Relaxed surfaces of Sr2ZnGeSi2 (P63/mmc)

Miller indices refer to the conventional cell with roughly a = 4.3 Å, c = 18.4 Å. A slab's termination, or an adsorbate's site, needn't be the most stable one. Unless it was free, the lattice is the bulk crystal's, which may come from another functional.

A (10-14) slab (8 Ge, 16 Si, 16 Sr and 8 Zn atoms), relaxed in r2SCAN:
48
Lattice="4.1814 0 0 0 23.7744 0 0 0 25.3516" pbc="T T F"
Ge 0 12.877 7.839
Zn 0 0.883 7.942
Si 2.091 6.691 8.105
Sr 2.091 15.26 8.18
Si 2.091 18.618 8.178
Sr 0 21.132 8.28
Sr 2.091 3.462 8.375
Sr 0 9.382 8.376
Ge 2.091 23.759 8.562
Zn 2.091 11.997 8.715
Si 0 17.713 8.997
Si 0 6.053 9.154
Zn 2.091 22.34 10.612
Si 0 4.289 10.746
Ge 2.091 10.415 10.663
Sr 0 1.124 11.11
Sr 0 13.014 11.084
Si 0 16.595 11.098
Sr 2.091 7.165 11.402
Sr 2.091 19.071 11.377
Si 2.091 15.41 11.551
Ge 0 21.625 11.627
Zn 0 9.692 11.696
Si 2.091 4.063 11.999
Si 2.091 2.062 13.352
Ge 0 8.274 13.724
Zn 0 20.207 13.656
Si 2.091 14.489 13.8
Sr 2.091 22.735 13.949
Sr 2.091 10.828 13.975
Sr 0 5.001 14.241
Si 0 13.305 14.253
Sr 0 16.886 14.268
Si 0 1.836 14.606
Zn 2.091 7.559 14.74
Ge 2.091 19.484 14.689
Si 0 0.072 16.197
Si 0 12.187 16.354
Zn 2.091 17.903 16.636
Ge 2.091 6.141 16.79
Sr 2.091 2.663 16.977
Sr 0 20.518 16.975
Sr 0 8.767 17.072
Si 2.091 11.281 17.174
Sr 2.091 14.639 17.172
Si 2.091 23.208 17.246
Zn 0 5.242 17.41
Ge 0 17.022 17.513

A (11-28) slab (14 Ge, 28 Si, 28 Sr and 14 Zn atoms), relaxed in r2SCAN:
84
Lattice="7.2423 0 0 0 25.2024 0 0 0 25.1974" pbc="T T F"
Ge 5.929 6.744 7.648
Ge 1.314 19.345 7.648
Sr 0.07 3.147 7.897
Sr 7.111 9.68 7.944
Sr 7.173 15.748 7.897
Sr 0.131 22.281 7.944
Zn 0.951 6.281 8.002
Zn 6.291 18.882 8.002
Si 6.176 0.067 8.179
Si 1.066 12.668 8.179
Si 1.261 0.153 8.283
Si 5.981 12.754 8.283
Ge 2.531 4.961 9.235
Zn 4.986 5.103 9.237
Ge 4.712 17.562 9.235
Zn 2.256 17.704 9.237
Sr 3.612 8.108 9.351
Sr 3.63 20.71 9.351
Sr 3.725 1.86 9.467
Si 4.75 11.129 9.497
Sr 3.517 14.461 9.467
Si 2.493 23.73 9.497
Si 2.319 11.43 9.776
Si 4.923 24.032 9.776
Zn 1.304 3.639 10.922
Ge 6.093 3.623 10.907
Sr 7.235 6.759 10.948
Si 1.18 9.657 10.914
Ge 1.149 16.224 10.907
Zn 5.939 16.241 10.922
Sr 0.007 19.361 10.948
Si 6.062 22.258 10.914
Sr 0.085 0.526 11.242
Sr 7.158 13.127 11.242
Si 5.978 10.182 11.384
Si 1.264 22.783 11.384
Si 4.809 8.283 12.344
Si 2.433 20.885 12.344
Sr 3.68 5.334 12.419
Sr 3.562 17.935 12.419
Ge 2.496 2.252 12.599
Zn 4.922 2.252 12.599
Zn 2.32 14.853 12.599
Ge 4.746 14.853 12.599
Sr 3.562 11.772 12.779
Sr 3.68 24.373 12.779
Si 2.433 8.822 12.853
Si 4.809 21.423 12.853
Si 1.264 6.924 13.813
Si 5.978 19.525 13.813
Sr 0.085 3.978 13.956
Sr 7.158 16.579 13.956
Sr 0.007 10.346 14.25
Sr 7.235 22.947 14.25
Zn 1.304 0.865 14.275
Ge 6.093 0.881 14.291
Si 6.062 7.448 14.283
Ge 1.149 13.482 14.291
Zn 5.939 13.466 14.275
Si 1.18 20.049 14.283
Si 4.923 5.675 15.422
Si 2.319 18.276 15.422
Sr 3.725 2.644 15.73
Si 2.493 5.977 15.701
Sr 3.517 15.246 15.73
Si 4.75 18.578 15.701
Sr 3.63 8.997 15.846
Sr 3.612 21.598 15.846
Zn 2.256 12.003 15.96
Ge 4.712 12.145 15.962
Zn 4.986 24.604 15.96
Ge 2.531 24.746 15.962
Si 1.261 4.351 16.915
Si 5.981 16.953 16.915
Si 6.176 4.438 17.018
Si 1.066 17.039 17.018
Zn 6.291 10.825 17.195
Zn 0.951 23.426 17.195
Sr 0.07 1.358 17.301
Sr 0.131 7.426 17.254
Sr 7.173 13.959 17.301
Sr 7.111 20.027 17.254
Ge 1.314 10.362 17.549
Ge 5.929 22.963 17.549

A (10-13) slab (8 Ge, 16 Si, 16 Sr and 8 Zn atoms), relaxed in r2SCAN:
48
Lattice="4.1814 0 0 2.0907 21.7586 0 0 0 27.4272" pbc="T T F"
Sr 4.181 6.207 7.844
Zn 2.091 3.551 7.866
Si 2.091 8.538 8.124
Ge 4.181 2.8 8.631
Sr 2.091 0.184 8.693
Si 2.091 19.494 8.889
Ge 4.181 13.827 9.123
Sr 2.091 16.197 9.222
Sr 4.181 10.357 9.816
Si 4.181 18.703 9.801
Si 2.091 7.463 10.139
Zn 2.091 13.009 10.064
Zn 4.181 1.672 10.875
Sr 2.091 4.248 10.972
Si 4.181 6.977 11.231
Ge 2.091 1.087 11.975
Si 4.181 17.792 11.989
Sr 2.091 20.293 12.027
Ge 2.091 11.578 12.129
Sr 4.181 14.227 12.312
Si 2.091 16.668 12.551
Si 4.181 5.455 13.086
Zn 4.181 10.976 13.235
Sr 2.091 8.432 13.292
Sr 4.181 2.478 14.136
Zn 4.181 21.694 14.192
Si 2.091 5.456 14.341
Si 2.091 16.001 14.876
Sr 4.181 18.442 15.115
Ge 2.091 21.091 15.298
Sr 2.091 12.377 15.4
Si 4.181 14.877 15.438
Ge 4.181 9.824 15.452
Si 2.091 3.933 16.196
Sr 4.181 6.663 16.455
Zn 2.091 9.238 16.552
Si 4.181 3.448 17.289
Zn 2.091 19.66 17.363
Sr 2.091 0.554 17.611
Si 4.181 13.966 17.626
Sr 2.091 16.472 18.205
Ge 4.181 18.842 18.304
Si 2.091 13.175 18.538
Sr 4.181 10.727 18.734
Ge 2.091 8.111 18.796
Si 4.181 2.373 19.303
Sr 2.091 4.704 19.583
Zn 4.181 7.36 19.561

A (11-20) slab (10 Ge, 20 Si, 20 Sr and 10 Zn atoms), relaxed in r2SCAN:
60
Lattice="7.2423 0 0 0 18.8526 0 0 0 23.7627" pbc="T T F"
Ge 5.085 4.713 7.392
Ge 2.157 14.139 7.392
Sr 7.176 2.317 7.56
Sr 7.176 7.11 7.56
Sr 0.066 11.743 7.56
Sr 0.066 16.536 7.56
Si 2.421 0.052 7.788
Zn 2.782 4.713 7.819
Si 2.421 9.374 7.788
Si 4.822 9.478 7.788
Zn 4.461 14.139 7.819
Si 4.822 18.801 7.788
Ge 1.186 4.713 9.669
Zn 5.936 4.713 9.659
Zn 1.306 14.139 9.659
Ge 6.057 14.139 9.669
Si 6.045 0.078 9.804
Sr 3.636 2.356 9.77
Sr 3.636 7.07 9.77
Si 6.045 9.348 9.804
Si 1.198 9.504 9.804
Sr 3.606 11.782 9.77
Sr 3.606 16.496 9.77
Si 1.198 18.774 9.804
Si 2.334 0.21 11.881
Sr 7.224 2.464 11.881
Zn 2.437 4.713 11.881
Ge 4.862 4.713 11.881
Sr 7.224 6.962 11.881
Si 2.334 9.217 11.881
Si 4.909 9.636 11.881
Sr 0.018 11.89 11.881
Ge 2.38 14.139 11.881
Zn 4.806 14.139 11.881
Sr 0.018 16.389 11.881
Si 4.909 18.643 11.881
Si 6.045 0.078 13.959
Sr 3.636 2.356 13.993
Sr 3.636 7.07 13.993
Si 6.045 9.348 13.959
Si 1.198 9.504 13.959
Sr 3.606 11.782 13.993
Sr 3.606 16.496 13.993
Si 1.198 18.774 13.959
Ge 1.186 4.713 14.094
Zn 5.936 4.713 14.103
Zn 1.306 14.139 14.103
Ge 6.057 14.139 14.094
Zn 2.782 4.713 15.944
Zn 4.461 14.139 15.944
Si 2.421 0.052 15.975
Si 2.421 9.374 15.975
Si 4.822 9.478 15.975
Si 4.822 18.801 15.975
Sr 7.176 2.317 16.203
Sr 7.176 7.11 16.203
Sr 0.066 11.743 16.203
Sr 0.066 16.536 16.203
Ge 5.085 4.713 16.371
Ge 2.157 14.139 16.371
